Relaxed point defects in Y2O3 (Pnma)

Each is one defect in a periodic cell, named by the atoms that it adds and removes. Nearby atoms may have rearranged, and its site needn't be the most stable one. Unless it was free, the lattice is the bulk crystal's, which may come from another functional.

Cu in place of one Y atom (CuO72Y47, charge -2), loosely relaxed in r2SCAN:
120
Lattice="5.9752 -9.9441 0 5.9752 9.9441 0 0 0 12.9259" pbc="T T T"
Y 4.421 -4.144 0.644
Y 4.456 -0.833 0.637
Y 4.453 2.483 0.638
Y 4.426 5.793 0.645
O 6.763 -7.358 0.749
O 0.773 -0.962 0.708
Y 10.423 -0.839 0.669
Y 10.429 2.489 0.68
O 6.78 -4.14 0.79
O 6.818 -0.811 0.806
O 6.816 2.461 0.805
O 6.78 5.788 0.782
O 3.164 0.819 1.236
O 9.071 -2.513 1.316
O 9.07 4.165 1.322
O 3.146 -2.469 1.364
O 3.136 4.123 1.358
O 9.197 0.828 1.499
Y 7.038 -5.926 2.53
Y 7.05 -2.536 2.539
Cu 1.6 0.983 2.529
Y 7.044 4.222 2.538
Y 7.061 7.652 2.524
Y 7.119 0.84 2.601
O 5.147 -7.292 2.842
O 5.179 -4.123 2.835
O 11.122 -0.993 2.831
O 5.196 -0.836 2.826
O 5.183 2.482 2.824
O 5.172 5.77 2.832
O 8.165 -4.174 3.621
O 8.178 -0.908 3.613
O 8.17 2.581 3.615
O 8.164 5.851 3.619
O 2.269 -0.847 3.673
O 2.254 2.56 3.69
Y 10.302 0.825 3.83
Y 4.03 -5.767 3.923
Y 4.055 -2.475 3.897
Y 10.014 -2.528 3.917
Y 4.058 0.815 3.913
Y 4.054 4.122 3.895
O 6.187 0.828 4.985
O 6.102 -2.493 5.101
O 6.102 4.15 5.102
O 6.085 7.476 5.148
O 6.08 -5.812 5.155
O 6.039 -9.117 5.294
O 9.772 -0.845 5.648
O 9.769 2.498 5.65
O 3.79 -4.127 5.66
O 3.848 -0.8 5.679
O 3.843 2.445 5.682
O 3.792 5.779 5.66
Y 7.41 -7.468 5.824
Y 7.395 -4.156 5.808
Y 1.445 -0.817 5.814
Y 7.437 -0.831 5.775
Y 7.434 2.488 5.778
Y 7.394 5.817 5.805
Y 4.544 -5.81 7.118
Y 4.546 -2.485 7.114
Y 10.502 0.826 7.113
Y 4.547 4.134 7.113
Y 4.545 7.463 7.116
Y 4.535 0.822 7.152
O 8.135 -5.824 7.28
O 2.158 -2.463 7.278
O 8.129 -2.492 7.274
O 2.162 0.825 7.311
O 8.114 0.826 7.27
O 8.129 4.147 7.275
O 5.799 -7.463 7.924
O 5.824 -4.147 7.87
O 5.814 -0.833 7.904
O 5.815 2.481 7.898
O 5.824 5.797 7.865
O 5.794 9.114 7.932
Y 7.891 -4.146 9.024
Y 7.879 -0.834 9.018
Y 7.88 2.481 9.02
Y 7.894 5.792 9.016
Y 1.897 -0.824 9.061
Y 1.894 2.47 9.07
O 3.756 -5.808 9.293
O 3.761 -2.5 9.291
O 9.729 -2.494 9.291
O 3.763 0.825 9.303
O 9.711 0.825 9.308
O 3.76 4.14 9.29
O 6.746 -5.791 10.079
O 6.753 -2.493 10.082
O 0.754 0.821 10.128
O 6.754 0.825 10.078
O 6.755 4.144 10.081
O 6.748 7.434 10.074
Y 4.89 -7.471 10.369
Y 4.9 -4.158 10.353
Y 4.891 -0.841 10.352
Y 10.862 -0.83 10.361
Y 4.894 2.485 10.355
Y 4.899 5.801 10.352
O 2.844 -4.158 11.491
O 8.805 -4.148 11.482
O 2.818 -0.829 11.482
O 8.803 -0.825 11.502
O 2.817 2.471 11.487
O 8.802 2.473 11.5
O 5.127 -5.787 12.075
O 5.156 -2.481 12.092
O 5.174 0.824 12.075
O 11.096 0.828 12.137
O 5.151 4.126 12.091
O 5.114 7.422 12.06
Y 7.526 -5.802 12.247
Y 1.548 -2.508 12.235
Y 7.55 -2.489 12.267
Y 7.519 0.824 12.251
Y 7.548 4.133 12.269
Y 1.53 0.818 12.411

Cu in place of one Y atom (CuO72Y47), loosely relaxed in r2SCAN:
120
Lattice="5.9752 -9.9441 0 5.9752 9.9441 0 0 0 12.9259" pbc="T T T"
Y 4.5 -7.44 0.73
Y 4.374 -4.149 0.671
Y 4.45 -0.851 0.698
Y 10.48 -0.847 0.734
O 6.768 -0.704 0.665
O 6.761 2.348 0.659
Y 4.445 2.512 0.689
Y 4.377 5.804 0.668
O 6.765 -4.146 0.822
O 6.77 5.808 0.824
O 6.803 -7.359 0.878
O 0.834 -0.931 0.877
O 9.064 -2.454 1.361
O 9.14 0.829 1.449
O 3.161 4.128 1.448
O 9.058 4.109 1.356
O 3.171 -2.47 1.457
O 3.389 0.831 1.654
Y 1.285 0.826 2.213
Y 7.108 0.831 2.504
Y 7.024 -5.813 2.608
Y 7.069 -2.51 2.573
Y 7.059 4.167 2.574
Y 7.035 7.474 2.612
O 5.288 -0.897 2.831
O 5.282 2.556 2.827
O 5.195 -7.439 2.886
O 5.181 -4.172 2.857
O 11.176 -0.848 2.887
O 5.181 5.826 2.856
O 8.184 -4.131 3.64
O 2.219 -0.809 3.628
O 8.196 -0.846 3.63
O 2.215 2.471 3.625
O 8.196 2.505 3.631
O 8.183 5.78 3.642
Y 4.065 -2.492 3.892
Y 4.119 0.829 3.892
Y 10.123 0.827 3.932
Y 4.068 4.147 3.895
Y 4.057 -5.807 3.957
Y 10.032 -2.48 3.956
O 6.128 -5.814 5.076
O 6.114 -2.489 5.094
O 6.134 0.829 5.091
O 6.116 4.147 5.096
O 6.129 7.471 5.07
O 6.028 -9.114 5.268
O 3.834 -0.827 5.639
O 3.831 2.484 5.639
O 3.799 -4.157 5.676
O 9.778 -0.845 5.692
O 9.775 2.498 5.69
O 3.801 5.815 5.676
Y 7.426 -7.478 5.76
Y 7.397 -4.147 5.837
Y 1.453 -0.807 5.756
Y 7.421 -0.826 5.812
Y 7.419 2.483 5.815
Y 7.396 5.807 5.84
Y 4.548 -2.495 7.104
Y 4.529 0.828 7.116
Y 4.55 4.15 7.103
Y 4.543 -5.813 7.161
Y 10.506 0.827 7.162
Y 4.539 7.467 7.165
O 8.119 -5.844 7.262
O 8.126 -2.47 7.306
O 2.143 -2.439 7.26
O 2.144 0.829 7.273
O 8.109 0.827 7.322
O 8.13 4.127 7.307
O 5.861 -4.153 7.804
O 5.86 5.807 7.804
O 5.786 -0.827 7.949
O 5.792 2.483 7.944
O 5.773 -7.482 8.03
O 5.767 9.138 8.036
Y 7.872 -4.131 9.038
Y 1.88 -0.884 8.986
Y 1.887 2.54 8.989
Y 7.873 5.789 9.037
Y 7.895 -0.841 9.064
Y 7.903 2.496 9.066
O 3.758 -5.771 9.304
O 3.754 -2.542 9.262
O 9.728 -2.52 9.305
O 3.772 0.833 9.265
O 9.714 0.829 9.341
O 3.756 4.196 9.264
O 6.707 -5.754 10.1
O 6.701 -2.524 10.083
O 6.705 4.177 10.08
O 6.702 7.407 10.098
Y 4.943 -0.883 10.267
O 0.991 0.835 10.312
O 6.694 0.83 10.266
Y 4.946 2.537 10.267
Y 4.898 -7.455 10.405
Y 4.864 -4.152 10.391
Y 10.867 -0.836 10.404
Y 4.866 5.809 10.395
O 2.788 -0.952 11.26
O 8.748 -0.966 11.332
O 2.804 2.612 11.287
O 8.753 2.622 11.337
Cu 2.626 0.83 11.386
O 8.786 -4.168 11.564
O 2.81 -4.121 11.564
O 4.451 0.82 11.977
O 5.121 -5.825 12.133
O 5.109 -2.483 12.12
O 10.704 0.826 12.106
O 5.115 4.144 12.119
O 5.119 7.485 12.134
Y 7.957 0.829 12.228
Y 7.457 -5.847 12.291
Y 7.479 -2.498 12.266
Y 1.479 -2.438 12.283
Y 7.479 4.151 12.269

Cu in place of one Y atom (CuO72Y47, charge -1, atomic moments summing to 1 μB), loosely relaxed in r2SCAN:
120
Lattice="5.9752 -9.9441 0 5.9752 9.9441 0 0 0 12.9259" pbc="T T T"
Y 10.386 -0.823 0.642
Y 4.398 2.475 0.623
Y 4.423 -4.13 0.654
Y 4.424 -0.804 0.678
O 0.864 -0.706 0.702
Y 10.416 2.508 0.665
Y 4.425 5.799 0.664
O 6.789 -4.121 0.82
O 6.804 -0.832 0.816
O 6.791 2.478 0.802
O 6.805 5.827 0.826
O 6.775 -7.335 0.905
O 3.116 -2.464 1.372
O 9.12 -2.481 1.402
O 9.121 0.837 1.379
O 3.157 4.141 1.42
O 9.102 4.153 1.376
O 3.339 0.844 1.645
Y 1.224 0.88 2.29
Y 7.062 -2.476 2.549
Y 7.033 -5.783 2.581
Y 7.081 0.845 2.572
Y 7.042 4.15 2.559
Y 7.068 7.466 2.576
O 5.186 -4.145 2.847
O 5.236 -0.886 2.848
O 11.218 -0.852 2.793
O 5.24 2.537 2.845
O 5.205 5.801 2.846
O 5.173 -7.444 2.868
O 8.19 -4.118 3.64
O 2.212 -0.824 3.62
O 8.215 -0.826 3.618
O 2.197 2.507 3.645
O 8.199 2.509 3.621
O 8.184 5.812 3.631
Y 4.052 -5.808 3.919
Y 4.078 -2.486 3.925
Y 10.044 -2.489 3.894
Y 4.084 0.832 3.878
Y 10.13 0.821 3.905
Y 4.058 4.134 3.886
O 6.165 0.823 5.017
O 6.114 -5.798 5.093
O 6.117 -2.494 5.1
O 6.125 4.149 5.08
O 6.134 7.464 5.052
O 6.056 -9.121 5.214
O 3.826 -0.827 5.646
O 3.82 2.474 5.647
O 3.807 -4.141 5.665
O 9.791 -0.859 5.65
O 9.776 2.491 5.662
O 3.813 5.796 5.652
Y 7.409 -7.466 5.819
Y 7.416 -4.148 5.823
Y 1.445 -0.82 5.787
Y 7.428 -0.834 5.791
Y 7.416 2.485 5.81
Y 7.404 5.806 5.827
Y 4.543 -5.808 7.135
Y 4.542 -2.488 7.132
Y 4.532 0.826 7.116
Y 10.523 0.823 7.128
Y 4.552 4.139 7.106
Y 4.534 7.45 7.125
O 8.135 -5.817 7.289
O 2.159 -2.462 7.281
O 8.132 -2.491 7.288
O 2.159 0.815 7.29
O 8.133 0.806 7.271
O 8.146 4.139 7.29
O 5.849 2.477 7.828
O 5.855 5.799 7.821
O 5.806 -7.463 7.916
O 5.822 -4.146 7.887
O 5.816 -0.828 7.881
O 5.784 9.098 7.931
Y 7.89 -4.164 9.045
Y 1.9 -0.846 9.035
Y 7.856 -0.841 9.018
Y 7.881 2.47 9.031
Y 7.886 5.785 9.034
Y 1.937 2.469 9.082
O 3.758 -5.796 9.31
O 3.755 -2.485 9.307
O 9.723 -2.511 9.307
O 3.777 0.847 9.277
O 9.707 0.825 9.312
O 3.787 4.169 9.278
O 6.753 -5.816 10.095
O 6.746 -2.5 10.101
O 0.729 0.824 10.071
O 6.741 0.817 10.096
O 6.753 4.134 10.086
O 6.729 7.42 10.085
Y 10.848 -0.843 10.337
Y 4.909 -7.459 10.364
Y 4.898 -4.143 10.37
Y 4.86 -0.803 10.38
Y 4.881 2.497 10.383
Y 4.896 5.795 10.391
O 2.724 -0.759 11.422
O 8.816 -4.163 11.543
O 2.831 -4.13 11.516
O 2.925 2.539 11.465
O 8.816 2.478 11.533
O 8.828 -0.84 11.553
Cu 1.15 0.393 11.938
O 5.133 -5.793 12.101
O 5.112 -2.458 12.108
O 5.147 0.802 12.119
O 11.144 0.843 12.092
O 5.187 4.174 12.125
O 5.16 7.468 12.124
Y 7.549 -5.919 12.269
Y 1.56 -2.455 12.257
Y 7.522 -2.516 12.268
Y 7.528 0.821 12.275
Y 7.542 4.149 12.279

Sr in place of one Y atom (O72SrY47, charge +1), loosely relaxed in r2SCAN:
120
Lattice="5.9752 -9.9441 0 5.9752 9.9441 0 0 0 12.9259" pbc="T T T"
Y 4.42 -4.144 0.637
Y 4.446 -0.845 0.631
Y 4.425 5.806 0.638
Y 10.424 -0.836 0.661
Y 4.474 2.484 0.695
Y 10.436 2.5 0.664
O 6.842 -7.35 0.789
O 6.822 -4.171 0.824
O 0.822 -0.892 0.757
O 6.827 -0.803 0.781
O 6.837 2.472 0.776
O 6.805 5.777 0.772
O 9.09 -2.481 1.349
O 9.099 4.141 1.343
O 3.137 -2.505 1.352
O 9.166 0.842 1.431
O 3.307 0.822 1.509
O 3.213 4.129 1.563
Y 7.025 -5.696 2.516
Y 7.075 -2.441 2.548
Y 7.127 0.857 2.487
Y 7.111 4.144 2.479
Y 7.08 7.465 2.521
Sr 1.085 0.818 2.606
O 5.198 -7.373 2.844
O 5.213 -4.171 2.815
O 5.266 -0.93 2.813
O 11.147 -0.882 2.836
O 5.286 2.495 2.846
O 5.258 5.881 2.817
O 8.198 -4.111 3.615
O 8.189 -0.793 3.625
O 8.198 2.498 3.625
O 8.186 5.757 3.623
O 2.3 -1.007 3.694
Y 4.163 0.673 3.805
Y 4.146 4.273 3.806
Y 4.061 -5.812 3.916
Y 4.073 -2.546 3.918
Y 10.053 -2.443 3.924
Y 10.067 0.839 3.879
O 2.551 2.473 4.036
O 6.134 -5.79 5.037
O 6.073 -9.143 5.14
O 6.134 -2.497 5.074
O 6.041 0.841 5.133
O 6.086 7.465 5.148
O 3.483 2.485 5.242
O 6.024 4.135 5.164
O 3.801 5.819 5.645
O 3.805 -4.153 5.657
O 3.854 -0.844 5.68
O 9.758 -0.813 5.652
O 9.79 2.495 5.661
Y 7.426 -4.149 5.792
Y 1.464 -0.838 5.812
Y 7.401 -0.827 5.799
Y 7.375 2.487 5.808
Y 7.392 5.802 5.796
Y 7.168 -7.461 6.003
Y 4.475 -5.784 7.139
Y 4.538 -2.506 7.127
Y 4.561 0.754 7.144
Y 10.462 0.809 7.126
Y 4.555 4.218 7.132
Y 4.539 7.484 7.117
O 8.174 -5.826 7.269
O 2.148 -2.503 7.278
O 8.118 -2.471 7.274
O 2.204 0.849 7.279
O 8.103 0.833 7.279
O 8.102 4.149 7.278
O 5.771 2.49 7.713
O 5.812 -7.456 7.847
O 5.82 -4.165 7.868
O 5.792 -0.838 7.92
O 5.784 5.808 7.906
O 5.81 9.133 7.902
Y 7.87 -4.141 9.006
Y 1.898 -0.826 9.035
Y 7.88 -0.838 9.038
Y 7.879 2.483 9.024
Y 7.874 5.805 9.036
Y 1.962 2.48 9.092
O 3.746 -5.814 9.286
O 3.75 -2.487 9.294
O 9.721 -2.485 9.294
O 3.772 0.83 9.312
O 9.724 0.836 9.294
O 3.76 4.138 9.31
O 6.746 -5.806 10.068
O 6.752 -2.5 10.083
O 0.773 0.834 10.105
O 6.729 0.851 10.062
O 6.723 4.12 10.068
O 6.743 7.464 10.08
Y 4.89 -7.461 10.361
Y 4.892 -4.145 10.351
Y 4.888 -0.836 10.358
Y 10.868 -0.836 10.353
Y 4.888 2.487 10.403
Y 4.88 5.807 10.358
O 2.827 -4.151 11.464
O 8.823 -4.151 11.535
O 2.841 -0.812 11.522
O 8.798 -0.825 11.467
O 2.807 2.477 11.481
O 8.81 2.481 11.473
O 5.137 -5.79 12.081
O 5.17 -2.507 12.106
O 5.15 0.837 12.102
O 11.131 0.843 12.13
O 5.133 4.13 12.117
O 5.132 7.447 12.091
Y 7.506 -5.802 12.214
Y 1.555 -2.489 12.245
Y 7.532 0.83 12.214
Y 7.542 4.139 12.226
Y 7.552 -2.486 12.263
Y 1.532 0.828 12.285

Sr in place of one Y atom (O72SrY47, atomic moments summing to 0.9 μB), loosely relaxed in r2SCAN:
120
Lattice="5.9752 -9.9441 0 5.9752 9.9441 0 0 0 12.9259" pbc="T T T"
Y 4.427 -4.145 0.654
Y 4.44 -0.836 0.66
Y 10.393 -0.829 0.679
Y 4.436 2.502 0.661
Y 10.39 2.495 0.674
Y 4.429 5.804 0.655
O 6.806 -4.134 0.818
O 6.806 -0.815 0.805
O 6.805 2.476 0.799
O 6.806 5.799 0.819
O 6.779 -7.368 0.894
O 0.804 -0.918 0.892
O 3.157 -2.488 1.418
O 9.112 -2.481 1.4
O 9.117 0.832 1.424
O 9.109 4.143 1.402
O 3.15 4.152 1.41
O 3.228 0.831 1.528
Y 7.047 -5.787 2.584
Y 7.06 -2.484 2.559
Y 1.097 0.83 2.568
Y 7.066 0.833 2.561
Y 7.051 4.143 2.554
Y 7.05 7.451 2.583
O 5.192 -7.465 2.848
O 5.204 -4.147 2.835
O 5.228 -0.85 2.838
O 5.226 2.511 2.836
O 5.202 5.81 2.836
O 11.166 -0.819 2.851
O 8.198 -4.123 3.633
O 2.216 -0.836 3.636
O 8.19 -0.829 3.627
O 2.213 2.498 3.635
O 8.19 2.495 3.626
O 8.196 5.78 3.631
Y 4.065 -5.795 3.899
Y 4.068 -2.486 3.894
Y 10.034 -2.487 3.904
Y 4.071 0.831 3.872
Y 10.035 0.832 3.9
Y 4.07 4.146 3.891
O 6.128 -9.114 5.041
O 6.128 -5.795 5.05
O 6.129 0.83 5.046
O 6.126 7.458 5.046
O 6.117 -2.486 5.07
O 6.119 4.151 5.069
O 3.814 -4.147 5.647
O 3.822 -0.826 5.643
O 9.79 -0.822 5.647
O 3.82 2.49 5.64
O 9.789 2.487 5.644
O 3.815 5.804 5.647
Y 7.407 -7.458 5.803
Y 7.409 -4.137 5.812
Y 1.433 -0.827 5.801
Y 7.405 -0.828 5.804
Y 7.403 2.487 5.803
Y 7.408 5.807 5.811
Y 4.542 -5.799 7.116
Y 4.549 -2.491 7.105
Y 4.533 0.836 7.108
Y 10.522 0.835 7.116
Y 4.55 4.147 7.106
Y 4.542 7.458 7.112
O 8.141 -5.804 7.268
O 2.166 -2.477 7.27
O 8.139 -2.478 7.276
O 2.166 0.829 7.262
O 8.13 0.83 7.266
O 8.138 4.144 7.273
O 5.844 -7.447 7.813
O 5.847 -4.15 7.837
O 5.847 5.809 7.838
O 5.84 9.11 7.813
O 5.824 -0.823 7.854
O 5.83 2.487 7.852
Y 7.891 -4.146 9.019
Y 1.893 -0.828 9.01
Y 7.879 -0.826 9.029
Y 1.898 2.488 9.007
Y 7.885 2.488 9.022
Y 7.891 5.81 9.021
O 3.764 -5.799 9.29
O 3.775 -2.516 9.274
O 9.741 -2.481 9.288
O 3.741 0.829 9.299
O 9.723 0.832 9.28
O 3.775 4.181 9.273
O 0.695 0.833 9.998
O 6.744 -5.802 10.086
O 6.749 -2.499 10.077
O 6.733 0.836 10.087
O 6.75 4.158 10.077
O 6.742 7.463 10.088
Y 4.898 -0.843 10.35
Y 4.892 2.506 10.346
Y 4.878 -7.464 10.366
Y 4.9 -4.153 10.363
Y 10.855 -0.815 10.366
Y 4.901 5.816 10.364
O 2.844 -4.143 11.527
O 8.816 -4.137 11.524
O 2.928 -0.961 11.473
O 8.781 -0.829 11.476
O 8.781 2.489 11.486
O 2.928 2.623 11.476
O 5.138 -5.815 12.106
O 5.18 -2.508 12.117
O 5.118 0.834 12.113
O 11.02 0.829 12.107
O 5.181 4.17 12.114
O 5.136 7.479 12.108
Y 7.52 0.826 12.249
Y 7.525 -5.795 12.282
Y 1.551 -2.489 12.28
Y 7.528 -2.483 12.265
Sr 1.605 0.83 12.263
Y 7.53 4.152 12.266

Sr in place of one Y atom (O144SrY95, charge -1), relaxed in r2SCAN:
240
Lattice="-11.9504 -9.9441 0 11.9504 -9.9441 0 0 -9.9441 12.9259" pbc="T T T"
Y -1.546 -17.385 0.668
Y -7.524 -14.09 0.66
Y -1.55 -14.08 0.661
Y 4.426 -14.085 0.66
Y -7.513 -10.777 0.66
Y -1.552 -10.771 0.662
Y 4.427 -10.77 0.664
Y 10.405 -10.79 0.668
Y -7.513 -7.454 0.659
Y -1.552 -7.46 0.662
Y 4.428 -7.461 0.664
Y -1.55 -4.151 0.661
O 0.8 -17.305 0.755
O -5.152 -14.079 0.822
O 0.827 -14.067 0.816
O 6.798 -14.096 0.822
O -11.15 -10.871 0.755
O -5.146 -10.771 0.822
O 0.825 -10.768 0.824
O 6.806 -10.769 0.828
O -5.146 -7.46 0.822
O 0.825 -7.463 0.825
O 6.807 -7.462 0.828
O 0.827 -4.164 0.816
O -2.86 -15.728 1.381
O 3.142 -15.736 1.381
O -8.807 -12.44 1.383
O -2.838 -12.426 1.408
O 3.142 -12.425 1.407
O 9.09 -12.448 1.382
O -8.723 -9.115 1.378
O -2.836 -9.115 1.413
O 3.14 -9.115 1.413
O 9.137 -9.116 1.431
O -2.838 -5.805 1.408
O 3.142 -5.806 1.406
Y 1.093 -15.749 2.549
Y -10.857 -12.426 2.55
Sr 1.066 -19.059 2.599
Y -4.891 -15.743 2.569
Y 7.059 -15.746 2.57
Y -4.891 -12.429 2.57
Y 1.083 -12.429 2.568
Y 7.058 -12.432 2.569
Y -4.886 -9.115 2.571
Y 1.084 -9.116 2.572
Y 7.066 -9.116 2.576
Y 1.083 -5.802 2.568
O -0.826 -20.804 2.846
O -0.826 -17.315 2.846
O -6.744 -14.097 2.841
O -0.772 -14.073 2.846
O 5.206 -14.078 2.841
O -0.77 -10.769 2.845
O 5.203 -10.773 2.843
O -0.77 -7.462 2.845
O 5.203 -7.459 2.844
O -0.772 -4.158 2.846
O 5.22 -17.394 2.851
O -6.73 -10.78 2.851
O -3.767 -17.399 3.638
O -9.738 -14.111 3.638
O -3.761 -14.084 3.639
O 2.213 -14.065 3.638
O 8.189 -14.091 3.639
O -3.752 -10.774 3.64
O 2.216 -10.769 3.639
O 8.183 -10.776 3.638
O -3.752 -7.456 3.64
O 2.216 -7.463 3.639
O 2.28 -17.24 3.714
O -9.67 -10.935 3.714
Y -1.883 -19.06 3.898
Y 4.087 -19.06 3.916
Y -7.882 -15.745 3.909
Y -1.911 -15.727 3.922
Y 4.071 -15.743 3.927
Y -7.879 -12.433 3.927
Y -1.903 -12.423 3.915
Y 4.068 -12.431 3.909
Y 10.039 -12.448 3.922
Y -1.901 -9.115 3.916
Y 4.073 -9.116 3.909
Y -1.903 -5.808 3.915
O 0.115 -22.385 5.138
O -5.827 -15.743 5.074
O 0.114 -15.734 5.138
O 6.133 -15.746 5.084
O -5.817 -12.429 5.084
O 0.147 -12.426 5.081
O 6.123 -12.432 5.073
O -5.806 -9.115 5.056
O 0.153 -9.116 5.075
O 6.124 -9.116 5.069
O 0.147 -5.805 5.082
O 0.127 -19.059 5.161
O -2.176 -20.715 5.658
O 3.851 -20.694 5.699
O -8.136 -17.403 5.657
O -2.176 -17.405 5.658
O 3.85 -17.425 5.699
O -8.134 -14.083 5.663
O -2.172 -14.067 5.668
O 3.816 -14.092 5.663
O 9.778 -14.108 5.668
O -2.161 -10.767 5.662
O 3.814 -10.772 5.656
O -2.161 -7.464 5.662
Y 1.444 -20.729 5.833
Y -4.539 -17.402 5.817
Y 1.444 -17.39 5.833
Y 7.414 -17.403 5.823
Y -10.516 -14.088 5.816
Y -4.54 -14.086 5.824
Y 1.435 -14.087 5.816
Y 7.41 -14.089 5.823
Y -4.536 -10.772 5.823
Y 1.438 -10.774 5.822
Y 7.411 -10.773 5.817
Y 1.438 -7.458 5.822
Y -1.432 -22.373 7.122
Y -7.409 -19.06 7.124
Y -1.427 -19.059 7.119
Y 4.544 -19.059 7.148
Y 4.548 -15.753 7.136
Y -7.411 -15.743 7.125
Y -1.431 -15.746 7.121
Y 10.514 -15.747 7.132
Y -7.402 -12.422 7.136
Y -1.436 -12.427 7.132
Y 4.539 -12.431 7.125
Y -1.434 -9.116 7.134
O 2.166 -22.377 7.295
O -3.82 -19.059 7.287
O 2.162 -19.059 7.309
O -9.789 -15.744 7.287
O -3.816 -15.743 7.287
O 2.166 -15.741 7.295
O 8.136 -15.748 7.295
O -3.815 -12.427 7.295
O 2.161 -12.431 7.287
O 8.134 -12.431 7.287
O -3.812 -9.115 7.294
O 2.161 -9.116 7.289
O -0.154 -24.034 7.883
O -6.127 -20.718 7.87
O -0.158 -20.721 7.901
O 5.839 -20.717 7.896
O -6.127 -17.401 7.871
O -0.157 -17.398 7.901
O 5.839 -17.401 7.896
O -6.124 -14.088 7.879
O -0.154 -14.085 7.884
O 5.826 -14.086 7.879
O -0.147 -10.769 7.877
O -0.147 -7.462 7.877
Y 1.906 -24.03 9.033
Y -4.068 -20.716 9.028
Y 1.908 -20.714 9.042
Y -10.044 -17.406 9.043
Y -4.068 -17.403 9.028
Y 1.908 -17.405 9.042
Y 7.885 -17.4 9.042
Y -4.069 -14.09 9.038
Y 1.906 -14.089 9.032
Y 7.881 -14.085 9.038
Y -4.066 -10.775 9.042
Y 1.906 -10.769 9.043
O -2.221 -22.374 9.307
O 3.765 -22.366 9.309
O -8.187 -19.059 9.299
O -2.219 -19.059 9.307
O 3.766 -19.059 9.322
O 3.766 -15.753 9.309
O -8.19 -15.74 9.303
O -2.22 -15.745 9.307
O 9.736 -15.748 9.307
O -2.214 -12.426 9.308
O 3.761 -12.435 9.303
O -2.211 -9.115 9.313
O 0.774 -25.689 10.092
O -5.202 -22.368 10.093
O 0.775 -22.376 10.104
O -5.196 -19.059 10.088
O 0.776 -19.06 10.11
O 6.752 -19.06 10.111
O -5.202 -15.751 10.094
O 0.775 -15.744 10.104
O 6.75 -15.741 10.104
O -5.2 -12.434 10.104
O 0.774 -12.43 10.092
O 0.772 -9.116 10.117
Y -1.084 -24.031 10.372
Y -7.057 -20.715 10.368
Y -1.085 -20.717 10.368
Y 4.899 -20.717 10.38
Y -7.056 -17.404 10.368
Y -1.085 -17.402 10.368
Y 4.9 -17.402 10.38
Y 10.871 -17.4 10.383
Y -7.054 -14.086 10.371
Y -1.084 -14.088 10.372
Y 4.897 -14.089 10.371
Y -1.08 -10.775 10.383
O -3.148 -24.023 11.521
O 2.849 -24.014 11.522
O -9.116 -20.712 11.515
O -3.14 -20.716 11.531
O 2.841 -20.714 11.538
O 8.811 -20.717 11.531
O -9.116 -17.408 11.515
O -3.14 -17.404 11.531
O 2.841 -17.405 11.538
O 8.811 -17.403 11.531
O -3.148 -14.096 11.521
O 2.85 -14.106 11.522
O -0.85 -25.657 12.095
O -6.797 -22.38 12.105
O -0.832 -22.365 12.116
O 5.157 -22.367 12.123
O -6.784 -19.06 12.098
O -0.83 -19.06 12.12
O 5.154 -19.06 12.124
O 11.122 -19.06 12.137
O -0.832 -15.754 12.116
O 5.157 -15.752 12.122
O -6.796 -15.739 12.105
O -0.85 -12.462 12.095
Y 1.556 -25.677 12.262
Y -4.426 -22.372 12.275
Y 1.552 -22.371 12.281
Y 7.534 -22.379 12.285
Y -10.402 -19.06 12.319
Y -4.423 -19.06 12.273
Y 1.551 -19.06 12.285
Y 7.532 -19.06 12.285
Y -4.426 -15.747 12.276
Y 1.552 -15.748 12.281
Y 7.535 -15.741 12.285
Y 1.555 -12.442 12.262
